Relaxed structures: P63/mmc SrCuAs(10-10) on Pm-3m BaSnO3(110)

2 cells of SrCuAs(10-10) on 3 of BaSnO3(110), with [1-210] along [001]; the film is strained by +2.8% and −2.8% in the plane and +0.2% along its normal. The learned potential PET-MAD placed the film on the substrate, for up to three pairs of terminations. DFT then relaxed up to 6 Å on each side of the interface, with the rest of the substrate held and the rest of the film rigid, and the same atoms of each slab alone.

The interface (24 As, 21 Ba, 24 Cu, 63 O, 21 Sn and 24 Sr atoms), relaxed in r2SCAN+rVV10:
177
Lattice="4.1233 0 0 0 17.4936 0 0 0 57.6" pbc="T T F"
O 2.063 4.47 7.239
O 2.063 10.302 7.239
O 2.063 16.133 7.239
Ba 0.001 5.684 8.248
Ba 0.001 11.515 8.248
Ba 0.001 17.346 8.248
O 0.001 2.621 8.391
O 0.001 8.452 8.391
O 0.001 14.284 8.391
Sn 2.063 2.974 8.488
Sn 2.063 8.805 8.488
Sn 2.063 14.636 8.488
O 2.062 1.304 9.687
O 2.062 7.136 9.687
O 2.062 12.967 9.687
O 2.058 4.23 10.059
O 2.058 10.061 10.059
O 2.058 15.892 10.059
O 4.123 0.017 11.318
Sn 2.061 5.826 11.322
O 4.123 5.848 11.318
Sn 2.061 11.657 11.322
O 4.123 11.679 11.318
Sn 2.061 17.488 11.322
Ba 4.121 2.889 11.369
Ba 4.121 8.72 11.369
Ba 4.121 14.551 11.369
O 2.062 1.458 12.791
O 2.062 4.373 12.791
O 2.062 7.289 12.791
O 2.062 10.205 12.791
O 2.062 13.12 12.791
O 2.062 16.036 12.791
Ba 0 0 14.249
O 0 2.916 14.249
Sn 2.062 2.916 14.249
Ba 0 5.831 14.249
O 0 8.747 14.249
Sn 2.062 8.747 14.249
Ba 0 11.662 14.249
O 0 14.578 14.249
Sn 2.062 14.578 14.249
O 2.062 1.458 15.707
O 2.062 4.373 15.707
O 2.062 7.289 15.707
O 2.062 10.205 15.707
O 2.062 13.12 15.707
O 2.062 16.036 15.707
O 0 0 17.165
Sn 2.062 0 17.165
Ba 0 2.916 17.165
O 0 5.831 17.165
Sn 2.062 5.831 17.165
Ba 0 8.747 17.165
O 0 11.662 17.165
Sn 2.062 11.662 17.165
Ba 0 14.578 17.165
O 2.062 1.458 18.622
O 2.062 4.373 18.622
O 2.062 7.289 18.622
O 2.062 10.205 18.622
O 2.062 13.12 18.622
O 2.062 16.036 18.622
Ba 0 0 20.08
O 0 2.916 20.08
Sn 2.062 2.916 20.08
Ba 0 5.831 20.08
O 0 8.747 20.08
Sn 2.062 8.747 20.08
Ba 0 11.662 20.08
O 0 14.578 20.08
Sn 2.062 14.578 20.08
O 2.062 1.458 21.538
O 2.062 4.373 21.538
O 2.062 7.289 21.538
O 2.062 10.205 21.538
O 2.062 13.12 21.538
O 2.062 16.036 21.538
Sn 2.061 0.017 22.969
Ba 0 2.988 22.99
O 0 5.832 22.964
Sn 2.062 5.831 23.015
Ba 0 8.675 22.99
Sn 2.061 11.645 22.969
O 0 11.707 22.988
Ba 0 14.578 22.981
O 0 17.45 22.989
O 2.062 4.365 24.424
O 2.062 7.297 24.425
O 2.061 1.383 24.516
O 2.061 10.28 24.515
O 2.061 13.062 24.571
O 2.061 16.095 24.572
Ba 4.122 0.055 25.715
O 0 2.829 25.737
O 0 8.834 25.738
Ba 4.122 11.609 25.714
O 4.123 14.578 25.776
Sn 2.061 3.008 25.916
Sn 2.061 8.656 25.917
Sn 2.061 14.578 25.943
Ba 4.122 5.832 26.285
O 2.06 4.342 27.399
O 2.06 7.323 27.399
O 2.059 14.582 27.914
Cu 2.056 1.354 28.004
Cu 2.056 10.314 28.003
As 4.117 1.215 28.868
As 4.117 10.454 28.868
Sr 2.055 3.816 29.702
Sr 2.055 7.853 29.702
Sr 2.055 12.835 29.666
Sr 2.055 16.328 29.666
As 4.116 5.835 31.075
Cu 4.114 1.394 31.2
Cu 4.115 10.277 31.2
As 4.116 14.582 31.241
As 2.053 1.46 32.342
Cu 2.054 5.835 32.318
As 2.053 10.211 32.342
Cu 2.054 14.582 32.393
Sr 4.115 3.676 33.505
Sr 4.115 7.995 33.505
Sr 4.115 12.393 33.547
Sr 4.115 16.771 33.547
Cu 2.053 1.462 34.776
As 2.053 5.836 34.779
Cu 2.053 10.209 34.776
As 2.053 14.583 34.779
As 4.115 1.462 36.02
Cu 4.115 5.836 36.024
As 4.115 10.209 36.02
Cu 4.115 14.582 36.024
Sr 2.054 3.651 37.239
Sr 2.053 8.02 37.241
Sr 2.054 12.398 37.239
Sr 2.053 16.767 37.241
Cu 4.115 1.462 38.456
As 4.115 5.836 38.46
Cu 4.115 10.209 38.456
As 4.115 14.583 38.46
As 2.054 1.462 39.7
Cu 2.053 5.836 39.704
As 2.054 10.209 39.7
Cu 2.053 14.582 39.704
Sr 4.115 3.651 40.919
Sr 4.115 8.02 40.922
Sr 4.115 12.398 40.919
Sr 4.115 16.767 40.922
Cu 2.053 1.462 42.137
As 2.053 5.836 42.141
Cu 2.053 10.209 42.137
As 2.053 14.583 42.141
As 4.115 1.462 43.381
Cu 4.115 5.836 43.385
As 4.115 10.209 43.381
Cu 4.115 14.582 43.385
Sr 2.054 3.651 44.6
Sr 2.053 8.02 44.603
Sr 2.054 12.398 44.6
Sr 2.053 16.767 44.603
Cu 4.117 1.465 45.818
As 4.114 5.835 45.82
Cu 4.117 10.212 45.818
As 4.114 14.582 45.82
Cu 2.052 5.836 47.039
Cu 2.052 14.583 47.039
As 2.055 1.461 47.106
As 2.055 10.207 47.106
Sr 4.122 3.627 48.214
Sr 4.115 8.044 48.212
Sr 4.122 12.374 48.214
Sr 4.115 16.791 48.212
As 2.055 5.829 49.453
As 2.055 14.576 49.453
Cu 4.117 5.834 50.347
Cu 4.117 14.581 50.347

The strained slab of P63/mmc SrCuAs(10-10) alone (24 As, 24 Cu and 24 Sr atoms), relaxed in r2SCAN+rVV10:
72
Lattice="4.1233 0 0 0 17.4936 0 0 0 35.84" pbc="T T F"
Cu 2.05 1.464 6.661
Cu 2.05 10.211 6.661
As 4.112 1.465 7.541
As 4.112 10.212 7.541
Sr 2.05 3.658 8.759
Sr 2.051 8.018 8.759
Sr 2.05 12.405 8.759
Sr 2.051 16.765 8.759
As 4.112 5.838 9.902
As 4.112 14.585 9.902
Cu 4.112 1.466 9.957
Cu 4.112 10.213 9.957
As 2.05 1.466 11.181
Cu 2.051 5.839 11.175
As 2.05 10.212 11.181
Cu 2.05 14.586 11.175
Sr 4.112 3.66 12.392
Sr 4.112 8.019 12.392
Sr 4.112 12.406 12.392
Sr 4.112 16.766 12.392
Cu 2.05 1.467 13.606
As 2.05 5.84 13.61
Cu 2.05 10.213 13.606
As 2.05 14.587 13.61
As 4.112 1.467 14.85
As 4.112 10.214 14.85
Cu 4.112 5.84 14.854
Cu 4.112 14.587 14.854
Sr 2.051 3.656 16.069
Sr 2.05 8.024 16.072
Sr 2.051 12.402 16.069
Sr 2.05 16.771 16.072
Cu 4.112 1.467 17.287
As 4.112 5.84 17.29
Cu 4.112 10.213 17.287
As 4.112 14.587 17.29
As 2.051 1.467 18.53
Cu 2.05 5.84 18.535
As 2.051 10.214 18.53
Cu 2.05 14.587 18.535
Sr 4.112 3.656 19.75
Sr 4.112 12.402 19.75
Sr 4.112 8.024 19.752
Sr 4.112 16.771 19.752
Cu 2.05 1.467 20.967
As 2.05 5.84 20.971
Cu 2.05 10.213 20.967
As 2.05 14.587 20.971
As 4.112 1.467 22.211
Cu 4.112 5.84 22.215
As 4.112 10.214 22.211
Cu 4.112 14.587 22.215
Sr 2.051 3.656 23.43
Sr 2.05 8.024 23.433
Sr 2.051 12.402 23.43
Sr 2.05 16.771 23.433
Cu 4.114 1.469 24.648
Cu 4.114 10.216 24.648
As 4.111 5.839 24.651
As 4.111 14.586 24.651
As 2.052 1.465 25.936
Cu 2.049 5.841 25.87
As 2.052 10.212 25.936
Cu 2.049 14.587 25.87
Sr 4.119 3.631 27.044
Sr 4.112 8.048 27.043
Sr 4.119 12.378 27.044
Sr 4.112 16.795 27.043
As 2.052 5.833 28.283
As 2.052 14.58 28.283
Cu 4.114 5.839 29.177
Cu 4.114 14.585 29.177
